Relaxed structures: amorphous SiO2/HfO2 with an oxide layer of 75% Dy and 25% Te

Each slab has the added oxide between SiO2 below and HfO2 above. Learned potentials melted, quenched and relaxed it. DFT then relaxed only its middle, for up to 12 steps.

A slab (Dy6Hf24O109Si24Te2), relaxed in r2SCAN:
165
Lattice="10.5 0 0 0 10.5 0 0 0 29" pbc="T T F"
O 6.755 5.609 5.074
O 3.919 6.022 5.065
O 9.316 6.219 5.082
O 10.026 8.776 5.081
O 8.464 3.611 5.249
O 1.366 6.71 5.247
O 8.96 0.891 5.463
Si 8.218 5.173 5.648
Si 10.4 7.28 5.649
Si 5.292 5.45 5.748
O 2.693 2.35 5.761
O 5.055 3.831 5.816
O 0.951 0.298 5.929
Si 9.948 10.167 5.931
Si 2.692 6.386 6.099
Si 8.991 2.382 6.168
Si 4.161 2.634 6.433
O 0.071 2.704 6.44
O 4.995 1.237 6.456
Si 1.38 1.749 6.527
O 3.12 7.67 6.993
O 5.401 6.365 7.115
O 5.299 9.043 7.067
O 2.547 5.173 7.192
O 8.339 5.241 7.267
O 10.437 7.407 7.28
O 9.418 9.768 7.429
O 8.08 2.36 7.522
Si 5.199 0.071 7.582
Si 4.609 7.704 7.65
O 3.86 3.095 7.955
O 1.715 1.569 8.09
O 6.625 0.3 8.29
Si 9.597 8.398 8.279
Si 3.162 4.442 8.52
O 8.208 7.57 8.549
O 3.906 0.121 8.56
Si 8.342 5.941 8.708
Si 7.413 1.622 8.821
Si 2.799 1.052 9.228
O 4.384 5.188 9.248
O 4.263 7.788 9.239
O 6.209 2.476 9.5
O 6.989 5.465 9.483
O 1.97 4.3 9.597
O 9.556 5.589 9.69
O 10.351 8.668 9.66
O 8.528 1.366 9.968
O 2 10.464 10.116
O 3.681 2.026 10.248
Si 5.623 5.346 10.285
Si 5.186 2.441 10.796
Si 3.914 7.38 10.784
Si 1.928 4.775 11.154
O 2.788 6.207 11.211
O 5.322 6.664 11.222
O 0.275 1.724 11.311
O 5.448 4.067 11.277
Si 9.507 5.735 11.328
Si 10.101 8.733 11.259
Si 9.236 1.14 11.429
O 3.548 8.776 11.541
Si 2.304 9.851 11.577
O 0.476 5.17 11.731
O 9.447 7.331 11.737
O 9.212 10.012 11.665
O 2.294 3.432 12.04
O 8.32 4.969 12.036
O 1.039 8.908 11.993
O 5.715 1.777 12.116
Si 1.42 2.039 12.428
O 2.397 0.681 12.522
O 8.591 1.856 12.703
Dy 7.167 3.373 12.913
O 0.832 2.349 13.877
Te 1.631 6.778 14.232
Te 6.255 7.481 14.319
O 5.84 9.27 14.26
O 2.955 8.034 14.432
O 2.627 5.279 14.709
O 7.982 3.948 14.93
O 8.098 7.469 14.898
Dy 2.204 3.167 15.268
Dy 3.928 9.491 15.65
O 10.45 0.414 15.733
Dy 9.195 2.235 15.749
O 2.749 0.787 15.763
O 0.497 7.194 15.757
Dy 9.104 5.581 15.864
Dy 8.959 9.372 15.886
O 7.605 0.581 15.971
O 0.282 3.987 16.048
O 5.538 7.364 16.036
Hf 1.375 0.519 17.205
O 2.385 9.082 17.348
O 2.354 2.641 17.429
O 7.548 5.712 17.544
O 7.773 2.561 17.616
O 7.611 9.041 17.61
O 5.055 9.53 17.63
Hf 6.529 0.613 17.687
O 5.191 2.26 17.741
O 10.266 9.181 17.722
O 10.393 2.107 17.83
O 2.167 5.749 17.76
O 10.136 5.819 17.847
O 5.057 5.661 17.974
Hf 1.058 7.505 18.019
Hf 6.239 7.463 18.033
Hf 0.973 4.055 18.109
Hf 6.325 4.007 18.217
O 2.454 0.56 19.05
Hf 3.662 2.247 19.213
Hf 3.659 9.387 19.229
O 7.7 0.518 19.261
Hf 9 2.18 19.312
Hf 3.547 5.755 19.298
Hf 8.944 9.263 19.308
Hf 8.797 5.785 19.363
O 7.682 7.457 19.521
O 2.485 7.606 19.459
O 2.475 3.98 19.557
O 7.68 4.069 19.649
O 4.988 7.642 19.638
O 10.209 3.992 19.725
O 10.259 7.531 19.729
O 4.905 0.535 19.77
O 10.109 0.452 19.827
O 4.987 3.917 19.767
O 3.804 2.26 21.414
O 9.054 2.265 21.412
O 3.808 5.761 21.415
O 9.057 5.767 21.413
O 3.81 9.266 21.417
O 9.061 9.259 21.415
O 1.079 2.26 21.608
O 6.328 2.262 21.611
O 1.083 5.761 21.61
O 6.332 5.762 21.609
O 1.088 9.26 21.608
O 6.335 9.259 21.61
Hf 5.216 0.51 21.899
Hf 10.468 0.509 21.895
Hf 5.214 4.012 21.898
Hf 10.465 4.011 21.895
Hf 5.218 7.511 21.899
Hf 10.467 7.512 21.899
Hf 2.55 2.259 22.997
Hf 7.799 2.261 22.996
Hf 2.55 5.758 22.998
Hf 7.802 5.761 22.998
Hf 2.553 9.26 23
Hf 7.804 9.26 22.999
O 1.403 0.509 23.424
O 3.845 0.512 23.372
O 6.654 0.509 23.425
O 9.094 0.513 23.363
O 1.401 4.008 23.424
O 3.841 4.01 23.367
O 6.652 4.013 23.426
O 9.092 4.013 23.364
O 1.404 7.511 23.428
O 3.845 7.508 23.368
O 6.655 7.51 23.427
O 9.096 7.511 23.37

A slab (Dy6Hf24O109Si24Te2), relaxed in r2SCAN:
165
Lattice="10.5 0 0 0 10.5 0 0 0 29" pbc="T T F"
O 10.09 9.16 5.123
O 9.346 1.275 5.207
O 10.116 6.56 5.192
O 9.196 4.045 5.339
O 2.081 8.043 5.432
Si 0.441 7.893 5.704
O 7.469 5.895 5.873
Si 9.2 10.285 5.899
Si 9.087 5.543 5.984
O 4.703 9.292 6.023
O 7.614 9.796 5.995
Si 9.341 2.633 6.128
O 5.853 1.203 6.189
O 4.55 5.86 6.18
Si 3.198 8.731 6.505
Si 6.062 10.117 6.534
Si 6.083 5.442 6.646
O 5.995 3.833 6.65
O 0.166 2.857 7.03
Si 6.465 2.39 7.132
O 8.076 2.392 7.108
O 2.293 9.936 7.099
O 0.282 7.858 7.346
O 10.027 10.475 7.304
O 1.754 5.787 7.447
Si 3.392 6.002 7.381
O 9.614 5.577 7.561
O 3.493 7.612 7.657
Si 1.002 10.329 7.998
O 6.267 6.156 8.089
Si 0.398 6.431 8.156
O 6.15 9.936 8.151
O 3.85 4.76 8.351
O 1.461 1.271 8.58
O 6.029 2.026 8.65
Si 0.568 2.601 8.572
O 1.486 3.783 9.191
Si 6.295 0.567 9.334
O 9.743 2.441 9.411
O 0.745 9.535 9.492
Si 2.968 4.288 9.616
Si 6.249 6.664 9.615
O 0.407 6.478 9.731
O 7.815 0.668 9.907
O 7.672 7.416 9.959
O 5.064 7.587 10.119
Si 8.637 1.956 10.45
O 3.681 3.167 10.518
O 2.796 5.657 10.498
O 5.282 0.301 10.569
O 7.729 3.234 10.708
O 6.186 5.375 10.655
Si 1.449 6.37 10.974
Si 0.536 9.007 11.007
Si 8.356 7.249 11.431
O 1.72 7.918 11.408
O 9.665 8.224 11.385
O 1.683 1.864 11.535
Si 7.319 4.566 11.529
O 8.579 5.631 11.617
O 9.463 1.49 11.764
Si 3.049 2.664 11.937
O 0.756 5.469 12.108
Si 5.191 0.434 12.193
Si 0.434 1.244 12.343
Dy 5.184 7.636 12.254
O 0.67 10.098 12.265
O 4.192 1.679 12.63
O 6.689 0.876 12.686
O 7.375 7.689 12.667
O 6.711 4.112 12.913
O 4.62 9.618 12.909
O 2.871 3.833 13.003
O 0.394 1.984 13.784
O 4.911 6.203 13.846
Dy 4.888 4.054 14.004
Te 0.872 5.376 14.001
O 9.949 6.606 14.182
O 2.09 6.8 14.165
Te 7.487 0.957 14.441
O 8.389 9.826 14.367
Dy 0.896 8.664 14.563
O 1.588 0.146 14.991
Dy 8.028 7.764 15.022
Si 1.042 1.628 15.242
O 5.965 0.328 15.273
O 6.04 3.173 15.599
Dy 3.87 0.369 15.705
O 2.474 2.267 15.712
Dy 4.001 6.79 15.672
O 3.121 4.798 15.78
O 2.835 8.687 15.909
O 5.987 7.902 15.992
O 9.947 8.367 16.046
O 10.436 2.02 16.329
Hf 2.931 3.549 17.278
O 4.421 1.978 17.38
O 7.94 1.878 17.497
Hf 6.269 3.123 17.51
O 8.021 7.206 17.505
O 8.005 4.447 17.565
O 0.925 4.194 17.679
O 4.724 4.548 17.692
O 4.431 9.894 17.652
Hf 9.568 3.133 17.787
O 7.939 9.667 17.753
O 0.933 9.86 17.755
Hf 6.248 8.442 17.896
Hf 2.629 8.68 17.922
O 4.133 7.276 18.041
Hf 9.693 8.455 18.009
O 1.317 7.196 18.089
O 2.51 1.831 18.971
Hf 7.879 0.616 19.147
Hf 4.422 0.784 19.144
Hf 7.978 5.816 19.102
O 9.795 1.767 19.226
Hf 0.844 5.594 19.182
Hf 0.958 0.629 19.281
O 6.155 1.799 19.259
Hf 4.683 5.737 19.262
O 6.306 7.026 19.346
O 9.701 6.914 19.373
O 9.655 4.413 19.61
O 2.763 4.845 19.551
O 6.161 9.8 19.633
O 6.31 4.511 19.678
O 2.733 9.769 19.694
O 9.687 9.756 19.689
O 0.962 0.439 21.318
O 4.473 0.434 21.323
O 7.973 0.438 21.32
O 0.957 5.687 21.315
O 4.473 5.683 21.317
O 7.961 5.689 21.318
O 0.962 3.163 21.509
O 4.465 3.157 21.507
O 7.963 3.162 21.511
O 0.968 8.413 21.505
O 4.47 8.41 21.51
O 7.969 8.412 21.515
Hf 2.714 4.277 21.796
Hf 6.214 4.28 21.801
Hf 9.711 4.281 21.799
Hf 2.719 9.529 21.802
Hf 6.221 9.529 21.804
Hf 9.718 9.533 21.802
Hf 0.963 1.696 22.9
Hf 4.466 1.696 22.901
Hf 7.965 1.696 22.901
Hf 0.965 6.947 22.895
Hf 4.467 6.943 22.899
Hf 7.967 6.943 22.903
O 2.715 0.404 23.269
O 6.222 0.405 23.273
O 9.718 0.405 23.276
O 2.714 2.845 23.326
O 6.211 2.847 23.33
O 9.713 2.848 23.328
O 2.715 5.654 23.261
O 6.216 5.654 23.274
O 9.712 5.655 23.271
O 2.715 8.094 23.327
O 6.215 8.095 23.332
O 9.721 8.096 23.328

A slab (Dy6Hf24O109Si24Te2), relaxed in r2SCAN:
165
Lattice="10.5 0 0 0 10.5 0 0 0 29" pbc="T T F"
O 8.869 8.301 5.037
O 10.175 5.834 5.159
O 0.759 0.532 5.295
O 0.396 3.266 5.34
O 6.502 7.397 5.285
O 6.655 10.052 5.287
O 6.299 2.237 5.424
O 8.28 4 5.439
O 0.887 8.255 5.599
Si 10.03 7.358 5.725
Si 7.415 8.677 5.682
Si 9.808 4.388 5.833
O 5.803 4.938 5.837
Si 6.811 3.659 6.03
Si 0.844 1.93 6.145
Si 6.358 0.833 6.269
Si 0.954 9.727 6.28
Si 6.037 6.415 6.48
O 2.39 1.992 6.708
O 2.43 9.941 6.949
O 4.859 0.7 6.985
O 4.779 7.23 7.122
O 7.738 0.859 7.167
O 10.222 1.77 7.345
O 9.678 7.114 7.288
O 7.6 8.695 7.324
O 10.159 9.803 7.302
Si 3.263 0.778 7.419
O 9.866 4.404 7.448
O 6.827 3.411 7.627
O 7.197 6.24 7.638
Si 9.21 0.554 7.814
Si 8.287 7.394 8.057
O 2.878 5.903 8.189
O 4.265 3.652 8.446
Si 3.914 7.117 8.465
Si 5.814 3.369 8.888
O 1.591 3.749 8.9
Si 10.494 4.197 8.898
O 3.101 0.982 9.002
Si 3.002 4.495 9.004
O 3.143 8.344 9.166
O 9.055 0.446 9.414
O 5.888 1.92 9.587
O 10.482 5.65 9.618
O 5.006 6.706 9.63
O 8.473 7.656 9.596
O 9.748 3.193 9.87
O 6.143 4.425 10.088
O 3.504 4.824 10.549
Si 2.859 0.733 10.584
Si 5.016 5.464 10.654
Si 2.498 8.407 10.672
O 1.288 7.396 10.846
O 1.948 9.91 10.819
Si 8.56 0.25 10.943
O 6.945 0.057 10.999
Si 5.744 1.13 10.977
O 4.351 0.331 11.148
Si 0.35 6.136 11.102
Si 8.581 7.88 11.179
O 2.212 1.942 11.379
O 9.174 9.345 11.48
Dy 0.264 2.775 11.634
O 9.52 6.737 11.835
O 7.113 7.707 11.774
O 8.966 1.465 11.928
O 3.516 7.967 11.851
O 0.859 4.954 12.085
O 5.391 5.771 12.195
O 5.772 2.033 12.334
Si 6.357 6.892 12.921
Dy 7.552 2.662 13.388
Si 3.767 8.19 13.444
O 9.579 3.607 13.456
O 5.401 7.988 13.642
O 7.385 6.094 13.867
O 3.452 9.688 13.868
Dy 4.919 0.643 14.129
Te 3.214 4.071 14.241
Te 10.302 5.116 14.28
O 7.258 0.876 14.421
O 3.094 7.062 14.425
O 3.659 2.342 14.82
O 1.363 4.109 14.922
O 6.394 3.598 15.157
Hf 7.099 5.326 15.734
O 3.899 4.754 15.803
O 9.156 4.81 15.787
O 5.792 6.724 16.14
O 5.457 0.555 16.328
Hf 3.893 6.952 16.315
Hf 7.477 0.571 16.372
O 8.615 9.493 16.575
O 3.618 8.837 16.847
Dy 4.99 2.754 16.97
O 7.694 2.227 17.49
O 7.247 5.024 17.749
O 2.933 6.121 17.912
O 10.457 0.421 18.137
O 3.55 0.754 18.102
O 0.189 3.029 18.087
O 3.263 3.312 18.104
O 10.43 5.513 18.149
Dy 1.858 9.786 18.106
Hf 8.921 4.009 18.314
Hf 4.906 9.651 18.356
O 6.952 10.293 18.368
Hf 9.069 9.458 18.508
Hf 1.685 4.382 18.568
O 0.329 8.325 18.627
O 5.333 7.706 18.717
O 5.463 2.585 19.169
Dy 6.863 6.38 19.509
O 8.514 7.822 19.512
O 3.238 8.799 19.456
Hf 7.032 1.452 19.657
Hf 0.075 1.682 19.706
Hf 3.478 1.898 19.727
Hf 10.26 6.75 19.703
Hf 3.596 6.881 19.707
O 8.688 2.723 19.828
O 1.75 0.464 20.108
O 1.721 3.031 20.095
O 8.791 5.295 20.094
O 1.712 5.798 20.143
O 8.818 0.215 20.164
O 5.178 0.262 20.17
O 5.019 5.527 20.232
O 3.455 1.474 21.819
O 6.959 1.478 21.823
O 10.451 1.479 21.819
O 3.457 6.725 21.828
O 6.962 6.727 21.827
O 10.455 6.73 21.831
O 3.454 4.198 22.017
O 6.96 4.201 22.022
O 10.458 4.202 22.027
O 3.46 9.447 22.013
O 6.963 9.45 22.017
O 10.459 9.449 22.019
Hf 1.709 0.064 22.299
Hf 5.211 0.065 22.302
Hf 8.71 0.069 22.305
Hf 1.707 5.316 22.314
Hf 5.207 5.315 22.308
Hf 8.709 5.318 22.315
Hf 3.455 2.727 23.404
Hf 6.957 2.729 23.409
Hf 10.456 2.727 23.409
Hf 3.461 7.981 23.409
Hf 6.962 7.981 23.41
Hf 10.46 7.983 23.414
O 1.705 1.433 23.77
O 5.206 1.434 23.775
O 8.707 1.436 23.78
O 1.709 3.875 23.842
O 5.204 3.875 23.832
O 8.706 3.878 23.841
O 1.709 6.688 23.785
O 5.212 6.685 23.78
O 8.709 6.689 23.789
O 1.712 9.13 23.832
O 5.21 9.127 23.83
O 8.71 9.132 23.837

A slab (Dy6Hf24O109Si24Te2), relaxed in r2SCAN:
165
Lattice="10.5 0 0 0 10.5 0 0 0 29" pbc="T T F"
O 4.819 0.511 5.074
O 2.461 5.691 5.238
O 5.513 8.206 5.226
O 1.726 8.403 5.341
O 7.354 10.024 5.342
O 10.147 10.12 5.314
O 2.208 0.648 5.402
O 3.628 3.132 5.428
O 5.112 5.533 5.415
O 7.657 6.452 5.379
O 10.402 6.494 5.608
Si 5.764 9.775 5.67
Si 3.611 1.467 5.751
Si 3.704 4.766 5.841
Si 6.106 6.777 5.818
Si 1.202 9.896 5.821
Si 1.471 6.856 5.876
Si 8.765 9.824 6.159
Si 8.962 6.721 6.35
O 8.879 8.307 6.755
O 8.666 0.412 7.348
O 5.441 9.821 7.277
O 3.866 1.414 7.351
O 6.324 6.992 7.423
O 1.096 9.805 7.425
O 8.414 3.063 7.496
O 3.632 4.993 7.461
O 1.766 6.825 7.485
O 8.94 5.704 7.63
Si 7.987 1.631 8.145
Si 5.03 0.634 8.168
O 6.371 1.542 8.218
Si 3.048 6.274 8.306
Si 8.961 4.293 8.426
O 4.09 7.516 8.504
O 1.243 1.575 8.604
O 0.04 3.918 8.787
Si 5.634 7.183 8.831
Si 0.968 10.486 8.865
Si 0.896 2.803 9.598
O 4.643 0.351 9.745
O 8.338 1.571 9.726
O 5.593 5.779 9.68
O 6.433 8.279 9.68
O 10.098 10.264 9.716
O 8.178 4.383 9.816
O 2.583 5.9 9.767
O 2.034 9.827 9.856
O 2.263 3.398 10.277
Si 9.479 0.938 10.675
O 0.106 2.122 10.831
Si 2.668 4.818 10.891
O 9.69 5.927 11.172
O 1.271 7.678 11.179
Si 5.581 5.657 11.294
Si 6.677 8.311 11.293
Si 1.99 9.122 11.309
Si 4.648 10.445 11.345
Si 8.503 4.794 11.365
O 3.571 9.237 11.641
O 4.151 4.819 11.656
O 8.152 8.096 11.75
O 6.114 9.771 11.757
O 6.944 5.057 11.878
O 5.566 7.187 11.876
Si 0.429 6.543 12.018
O 1.617 5.273 12.088
O 9.107 0.522 12.168
O 9.09 3.772 12.407
O 1.151 9.863 12.521
O 4.615 0.993 12.568
Dy 9.327 9.036 13.278
O 0.018 7.132 13.423
O 1.496 1.984 13.461
Dy 9.606 2.281 13.719
Dy 2.867 4.444 13.881
Hf 6.108 0.195 14.008
O 7.455 1.744 14.126
Te 1.887 0.332 14.187
O 3.953 6.18 14.324
O 7.482 9.368 14.294
O 4.707 9.059 14.401
Te 5.413 7.361 14.648
O 0.074 0.007 14.927
O 1.296 3.963 15.337
O 3.736 3.297 15.506
O 6.484 4.346 15.639
O 9.193 3.038 15.788
O 5.764 0.894 15.879
Hf 7.236 2.595 15.953
O 1.882 1.339 16.107
Si 2.292 2.925 16.149
O 4.981 7.153 16.485
Dy 4.961 4.808 16.942
Hf 0.086 0.282 17.139
Dy 10.392 4.31 17.301
O 7.821 1.506 17.659
O 2.189 3.432 17.657
O 9.286 6.196 17.715
O 1.376 9.391 17.667
O 5.655 2.816 17.787
O 9.411 9.32 17.812
Hf 5.707 0.588 17.862
O 1.437 6.116 17.868
O 4.406 9.61 18.008
O 6.862 9.437 18.118
O 0.155 1.993 18.189
O 6.454 5.986 18.209
Hf 0.113 7.645 18.297
Hf 5.53 7.862 18.373
O 3.696 1.481 19.132
O 9.039 4.046 19.109
O 3.998 4.546 19.213
Hf 1.841 2.378 19.41
Hf 8.013 5.814 19.403
O 3.887 7.413 19.364
Dy 2.755 9.521 19.421
Hf 8.259 2.206 19.517
Hf 2.527 5.923 19.549
Hf 8.234 9.305 19.598
Hf 5.034 2.94 19.668
O 9.237 7.571 19.804
O 6.363 1.151 19.894
O 9.094 0.543 19.99
O 1.348 7.694 19.976
O 1.353 0.612 20.105
O 6.683 4.055 20.114
O 1.33 4.233 20.071
O 6.699 7.785 20.074
O 2.597 2.464 21.684
O 7.849 2.464 21.702
O 2.592 5.962 21.683
O 7.845 5.968 21.701
O 2.598 9.477 21.685
O 7.853 9.474 21.702
O 0.067 2.464 21.888
O 5.324 2.466 21.894
O 0.064 5.963 21.885
O 5.319 5.968 21.888
O 0.07 9.466 21.89
O 5.324 9.469 21.893
Hf 1.185 0.716 22.17
Hf 6.439 0.717 22.187
Hf 1.181 4.214 22.168
Hf 6.435 4.217 22.184
Hf 1.179 7.715 22.166
Hf 6.434 7.717 22.185
Hf 3.844 2.465 23.275
Hf 9.101 2.462 23.285
Hf 3.843 5.965 23.272
Hf 9.099 5.962 23.284
Hf 3.847 9.469 23.273
Hf 9.104 9.464 23.285
O 2.553 0.721 23.646
O 2.55 4.217 23.641
O 2.55 7.718 23.636
O 4.993 0.716 23.707
O 7.808 0.716 23.663
O 10.251 0.713 23.705
O 4.989 4.219 23.702
O 7.803 4.215 23.658
O 10.246 4.213 23.703
O 4.989 7.716 23.703
O 7.804 7.717 23.658
O 10.246 7.71 23.7

A slab (Dy6Hf24O109Si24Te2), relaxed in r2SCAN:
165
Lattice="10.5 0 0 0 10.5 0 0 0 29" pbc="T T F"
O 3.666 2.724 5.141
O 3.032 5.545 5.064
O 1.016 7.548 5.099
O 10.329 9.98 5.29
O 8.821 7.913 5.365
O 4.324 0.111 5.526
O 6.169 8.656 5.489
O 1.853 0.997 5.672
O 6.963 6.157 5.729
Si 2.386 6.914 5.746
O 3.54 8.05 5.727
O 9.912 2.078 5.786
Si 3.625 4.202 5.831
Si 10.304 8.427 5.768
Si 3.38 1.358 5.993
Si 7.364 7.682 6.033
Si 0.332 0.782 6.108
Si 4.714 9.126 6.07
O 7.902 3.769 6.218
O 5.187 4.408 6.198
O 10.488 4.592 6.509
Si 6.7 4.818 6.575
Si 9.413 3.357 6.653
O 2.556 3.998 7.054
O 1.871 6.428 7.23
O 10.494 8.426 7.398
Si 1.29 4.928 7.466
O 3.558 1.579 7.6
O 7.48 7.823 7.632
O 0.295 0.471 7.711
O 4.841 9.188 7.672
O 9.469 2.91 8.214
O 6.757 5.049 8.186
Si 10.331 9.633 8.487
O 4.723 3.605 8.814
O 8.765 9.75 8.867
Si 4.252 2.042 9.006
O 0.877 4.606 8.981
O 5.388 0.888 9.144
Si 5.486 4.955 9.142
O 4.528 6.268 9.09
Si 7.716 8.538 9.055
Si 5.037 9.786 9.143
Si 10.076 3.764 9.476
O 6.391 9.12 9.701
O 0.613 9.291 9.836
O 3.721 9.364 9.978
O 9.054 4.892 10.071
O 8.263 7.415 10.081
O 3.456 1.949 10.443
O 0.113 2.876 10.697
Si 4.499 6.381 10.747
O 5.78 5.198 10.783
Si 9.139 6.332 10.844
O 0.2 6.855 10.886
Si 0.602 8.451 11.212
O 3.143 5.882 11.334
O 4.983 7.771 11.372
Si 3.755 8.993 11.636
O 2.109 8.627 11.773
Si 4.22 1.576 11.883
O 5.542 2.413 12.033
O 4.508 10.464 12.006
Si 10.18 2.414 12.218
O 10.173 0.836 12.288
O 8.554 5.992 12.322
O 10.039 8.873 12.336
Dy 6.909 3.938 12.449
O 7.712 10.139 12.397
Dy 1.514 5.261 12.479
O 8.816 3.106 12.596
Si 9.203 10.171 12.929
O 3.247 1.834 13.171
O 0.886 3.012 13.173
O 3.922 8.518 13.308
Dy 6.133 9.049 13.323
O 0.879 6.838 13.631
O 2.882 4.375 13.821
Si 2.35 2.911 13.992
Hf 2.167 8.276 14.219
O 7.146 4.94 14.313
O 7.484 7.665 14.328
Te 8.515 6.164 14.362
O 1.89 10.15 14.634
O 9.214 10.299 14.55
O 5.746 10.184 15.014
O 2.196 2.285 15.469
Dy 3.982 0.773 15.652
O 5.684 2.376 15.661
Dy 0.381 0.675 15.773
Dy 7.404 0.851 15.88
O 2.605 7.622 15.919
O 9.175 2.134 16.082
O 5.755 5.527 16.695
Te 5.94 7.307 17.158
Hf 5.725 3.446 17.334
O 7.979 6.873 17.299
O 3.407 9.942 17.339
O 7.996 9.758 17.428
O 0.444 9.633 17.509
O 7.743 4.12 17.634
O 0.453 7.082 17.617
O 0.748 1.733 17.662
O 0.592 4.239 17.71
O 3.808 4.359 17.663
O 4.162 1.874 17.792
Hf 2.25 8.177 17.779
Hf 9.44 2.996 17.869
O 4.101 7.304 17.944
O 6.886 1.692 17.957
Hf 9.343 8.219 18.033
Hf 2.336 3.021 18.1
Hf 3.894 0.279 19.096
Hf 7.592 0.275 19.135
Hf 7.672 5.496 19.128
O 6.116 6.877 19.069
Hf 0.577 0.385 19.206
O 9.3 1.504 19.244
Hf 0.537 5.679 19.174
Hf 4.057 5.672 19.178
O 2.256 6.752 19.346
O 2.304 1.556 19.539
O 5.797 4.324 19.538
O 9.273 6.797 19.501
O 5.748 9.962 19.548
O 2.256 9.496 19.594
O 2.299 4.28 19.686
O 9.346 4.258 19.654
O 9.344 9.49 19.66
O 0.545 0.203 21.299
O 4.053 0.205 21.294
O 7.555 0.199 21.302
O 4.051 5.45 21.295
O 7.547 5.449 21.299
O 0.542 5.45 21.299
O 0.546 2.926 21.487
O 4.049 2.928 21.488
O 7.546 2.921 21.488
O 0.55 8.178 21.49
O 4.054 8.18 21.479
O 7.556 8.175 21.49
Hf 2.296 4.046 21.78
Hf 5.8 4.046 21.782
Hf 9.295 4.045 21.78
Hf 2.303 9.297 21.777
Hf 5.806 9.298 21.777
Hf 9.303 9.298 21.788
Hf 0.548 1.461 22.88
Hf 4.05 1.463 22.877
Hf 7.548 1.461 22.883
Hf 0.547 6.712 22.879
Hf 4.05 6.715 22.872
Hf 7.549 6.71 22.881
O 2.304 0.173 23.244
O 5.8 0.174 23.246
O 2.298 5.425 23.245
O 9.303 0.172 23.259
O 2.297 2.614 23.308
O 5.798 2.615 23.312
O 9.296 2.613 23.308
O 5.8 5.424 23.251
O 9.297 5.421 23.251
O 2.303 7.864 23.302
O 5.798 7.865 23.302
O 9.3 7.863 23.315
